Relaxed structures: I41/a CaMoO4(101) on P63mc GaN(10-10)

2 cells of CaMoO4(101) on 4 of GaN(10-10), with [010] along [0001]; the film is strained by +2.3% and −0.5% in the plane and −0.4% along its normal. The learned potential PET-MAD placed the film on the substrate, for up to three pairs of terminations. DFT then relaxed up to 6 Å on each side of the interface, with the rest of the substrate held and the rest of the film rigid, and the same atoms of each slab alone.

The interface (16 Ca, 56 Ga, 16 Mo, 56 N and 64 O atoms), relaxed in r2SCAN+rVV10:
208
Lattice="0 5.1828 0 -12.7295 0 0 0 0 50.4" pbc="T T F"
N -9.547 3.224 6.673
N -6.364 3.224 6.673
N -3.182 3.224 6.673
N 0 3.224 6.673
Ga -9.548 5.015 6.937
Ga -6.366 5.015 6.937
Ga -3.183 5.015 6.937
Ga -0.001 5.015 6.937
Ga -11.137 2.605 7.477
Ga -7.954 2.605 7.477
Ga -4.772 2.605 7.477
Ga -1.59 2.605 7.477
N -11.139 0.658 7.551
N -7.957 0.658 7.551
N -4.774 0.658 7.551
N -1.592 0.658 7.551
N -11.137 3.223 9.398
N -7.955 3.223 9.398
N -4.773 3.223 9.398
N -1.59 3.223 9.398
Ga -11.139 5.163 9.452
Ga -7.957 5.163 9.452
Ga -4.774 5.163 9.452
Ga -1.592 5.163 9.452
N -9.549 0.646 10.315
N -6.367 0.646 10.315
N -3.184 0.646 10.315
N -0.002 0.646 10.315
Ga -9.546 2.606 10.305
Ga -6.364 2.606 10.305
Ga -3.181 2.606 10.305
Ga 0.001 2.606 10.305
Ga -9.547 0 12.154
Ga -6.365 0 12.154
Ga -3.182 0 12.154
Ga 0 0 12.154
N -9.547 3.23 12.154
N -6.365 3.23 12.154
N -3.182 3.23 12.154
N 0 3.23 12.154
N -11.138 0.639 13.073
N -7.956 0.639 13.073
N -4.774 0.639 13.073
N -1.591 0.639 13.073
Ga -11.138 2.591 13.073
Ga -7.956 2.591 13.073
Ga -4.774 2.591 13.073
Ga -1.591 2.591 13.073
Ga -11.138 0 14.91
Ga -7.956 0 14.91
Ga -4.774 0 14.91
Ga -1.591 0 14.91
N -11.138 3.23 14.91
N -7.956 3.23 14.91
N -4.774 3.23 14.91
N -1.591 3.23 14.91
N -9.547 0.639 15.829
N -6.365 0.639 15.829
N -3.182 0.639 15.829
N 0 0.639 15.829
Ga -9.547 2.591 15.829
Ga -6.365 2.591 15.829
Ga -3.182 2.591 15.829
Ga 0 2.591 15.829
Ga -9.547 0 17.666
Ga -6.365 0 17.666
Ga -3.182 0 17.666
Ga 0 0 17.666
N -9.547 3.23 17.666
N -6.365 3.23 17.666
N -3.182 3.23 17.666
N 0 3.23 17.666
N -11.138 0.639 18.585
N -7.956 0.639 18.585
N -4.774 0.639 18.585
N -1.591 0.639 18.585
Ga -11.138 2.591 18.585
Ga -7.956 2.591 18.585
Ga -4.774 2.591 18.585
Ga -1.591 2.591 18.585
Ga -7.978 0.008 20.418
Ga -4.742 0.015 20.411
Ga -1.6 0.006 20.435
N -11.154 3.222 20.445
N -7.973 3.237 20.413
N -4.757 3.247 20.412
N -1.572 3.23 20.438
Ga -11.127 5.181 20.429
N -6.358 0.667 21.24
N -12.72 0.626 21.319
Ga -9.558 2.563 21.312
Ga -6.36 2.603 21.261
Ga -3.171 2.584 21.323
N -9.549 0.618 21.37
N -3.181 0.641 21.355
Ga -0.005 2.573 21.384
Ga -6.331 0.078 23.07
N -6.383 3.315 23.116
N -9.558 3.204 23.178
N -3.167 3.262 23.156
Ga -0.001 5.164 23.155
Ga -3.19 0.035 23.287
N -0.003 3.179 23.34
Ga -9.541 5.153 23.292
Ga -7.947 2.499 23.822
Ga -4.784 2.626 23.897
N -7.878 0.666 24.008
N -4.829 0.766 24.048
Ga -11.084 2.363 24.021
Ga -1.672 2.408 24.037
N -11.166 0.488 24.142
N -1.554 0.557 24.078
O -4.797 3.723 25.661
O -10.776 2.67 25.915
Ca -6.368 0.611 26.004
O -2.08 2.995 25.967
Ca -12.709 4.229 25.984
O -8.821 0.481 26.52
O -7.697 2.948 26.598
Mo -3.636 3.172 26.902
O -1.417 0.434 27.023
Mo -10.195 1.342 27.066
O -4.443 1.647 27.277
O -11.388 0.089 27.51
O -12.524 2.552 28
O -6.253 4.784 28.038
Mo -7.522 3.579 28.253
O -3.56 4.208 28.312
Mo -0.899 1.208 28.472
O -9.672 2.057 28.608
O -2.406 1.902 29.13
O -8.838 4.459 29.086
O -6.848 2.281 29.276
Ca -4.765 0.943 29.463
Ca -11.132 3.753 29.489
O -0.441 5.038 29.564
Ca -8.494 1.06 30.628
O -0.053 2.327 30.713
Ca -2.121 3.668 30.67
O -6.426 4.904 30.729
O -10.817 0.282 31.074
O -4.453 2.874 31.074
O -3.581 0.267 31.454
O -9.946 2.858 31.454
Mo -12.234 1.043 31.825
Mo -5.869 3.634 31.825
O -7.085 2.371 32.151
O -0.72 4.963 32.151
O -2.015 2.333 32.678
O -8.38 4.924 32.678
Mo -3.226 1.064 33.003
Mo -9.591 3.655 33.003
O -11.882 1.835 33.377
O -5.517 4.427 33.377
O -4.644 1.819 33.759
O -11.009 4.41 33.759
O -9.053 2.396 34.132
O -2.689 4.987 34.132
Ca -6.975 1.05 34.182
Ca -0.611 3.641 34.182
Ca -10.715 1.056 35.358
O -2.269 2.307 35.411
Ca -4.35 3.647 35.358
O -8.633 4.898 35.411
O -0.317 0.282 35.787
O -6.682 2.874 35.787
O -5.81 0.267 36.167
O -12.175 2.858 36.167
Mo -1.734 1.043 36.538
Mo -8.099 3.634 36.538
O -9.314 2.371 36.864
O -2.95 4.963 36.864
O -4.245 2.333 37.391
O -10.61 4.924 37.391
Mo -5.456 1.064 37.716
Mo -11.821 3.655 37.716
O -1.382 1.835 38.09
O -7.746 4.427 38.09
O -6.874 1.819 38.472
O -0.509 4.41 38.472
O -11.252 2.391 38.813
O -4.887 4.983 38.813
Ca -9.18 1.042 38.911
Ca -2.815 3.633 38.911
Ca -0.246 1.038 40.069
Ca -6.611 3.63 40.069
O -4.486 2.371 40.154
O -10.851 4.962 40.154
O -2.51 0.239 40.489
O -8.875 2.831 40.489
O -8 0.187 41.021
O -1.635 2.779 41.021
Mo -3.93 1.044 41.202
Mo -10.295 3.635 41.202
O -11.536 2.379 41.449
O -5.171 4.971 41.449
O -6.56 2.427 42.227
O -0.195 5.018 42.227
Mo -7.631 1.025 42.562
Mo -1.266 3.616 42.562
O -3.719 1.724 42.799
O -10.083 4.316 42.799
Ca -11.344 1.099 43.279
O -9.1 1.63 43.313
Ca -4.979 3.691 43.279
O -2.735 4.222 43.313
O -0.422 2.579 43.705
O -6.787 5.17 43.705

The strained slab of I41/a CaMoO4(101) alone (16 Ca, 16 Mo and 64 O atoms), relaxed in r2SCAN+rVV10:
96
Lattice="0 5.1828 0 -12.7295 0 0 0 0 32" pbc="T T F"
O -10.855 2.129 7.07
O -4.49 4.721 7.07
O -8.554 0.48 7.478
Ca -6.309 1.014 7.479
O -2.189 3.072 7.478
Ca -12.673 3.606 7.479
O -1.21 0.387 7.982
O -7.575 2.979 7.982
Mo -10.025 1.09 8.222
Mo -3.66 3.682 8.222
O -4.738 2.282 8.551
O -11.102 4.873 8.551
O -12.477 2.333 9.315
O -6.112 4.924 9.315
Mo -0.987 1.074 9.573
Mo -7.352 3.666 9.573
O -9.66 1.923 9.764
O -3.295 4.514 9.764
O -2.412 1.877 10.28
O -8.777 4.468 10.28
O -6.796 2.343 10.628
O -0.431 4.935 10.628
Ca -4.68 1.073 10.704
Ca -11.045 3.664 10.704
Ca -8.474 1.071 11.861
Ca -2.109 3.663 11.861
O -0.04 2.313 11.953
O -6.405 4.904 11.953
O -10.786 0.287 12.302
O -4.421 2.878 12.302
O -3.55 0.272 12.682
O -9.915 2.863 12.682
Mo -12.203 1.048 13.052
Mo -5.838 3.639 13.052
O -7.054 2.376 13.379
O -0.689 4.967 13.379
O -1.984 2.337 13.906
O -8.349 4.929 13.906
Mo -3.195 1.069 14.231
Mo -9.56 3.66 14.231
O -11.85 1.84 14.604
O -5.486 4.432 14.604
O -4.613 1.823 14.987
O -10.978 4.415 14.987
Ca -6.944 1.054 15.409
O -9.022 2.401 15.36
Ca -0.579 3.646 15.409
O -2.658 4.992 15.36
Ca -10.684 1.06 16.586
O -2.237 2.312 16.639
Ca -4.319 3.652 16.586
O -8.602 4.903 16.639
O -0.286 0.287 17.015
O -6.651 2.878 17.015
O -5.779 0.272 17.395
O -12.144 2.863 17.395
Mo -1.703 1.048 17.765
Mo -8.068 3.639 17.765
O -9.283 2.376 18.092
O -2.919 4.967 18.092
O -4.214 2.337 18.619
O -10.579 4.929 18.619
Mo -5.425 1.069 18.944
Mo -11.79 3.66 18.944
O -1.35 1.84 19.318
O -7.715 4.432 19.318
O -6.843 1.823 19.7
O -0.478 4.415 19.7
O -11.22 2.396 20.041
O -4.856 4.987 20.041
Ca -9.149 1.046 20.139
Ca -2.784 3.638 20.139
Ca -0.215 1.043 21.297
Ca -6.58 3.634 21.297
O -4.455 2.376 21.382
O -10.82 4.967 21.382
O -2.479 0.244 21.717
O -8.844 2.835 21.717
O -7.969 0.192 22.249
O -1.604 2.783 22.249
Mo -3.899 1.048 22.429
Mo -10.264 3.64 22.429
O -11.505 2.384 22.677
O -5.14 4.976 22.677
O -6.529 2.432 23.455
O -0.164 5.023 23.455
Mo -7.6 1.03 23.79
Mo -1.235 3.621 23.79
O -3.688 1.729 24.027
O -10.052 4.32 24.027
Ca -11.313 1.104 24.507
O -9.069 1.635 24.541
Ca -4.948 3.696 24.507
O -2.704 4.226 24.541
O -0.391 2.583 24.933
O -6.756 5.175 24.933
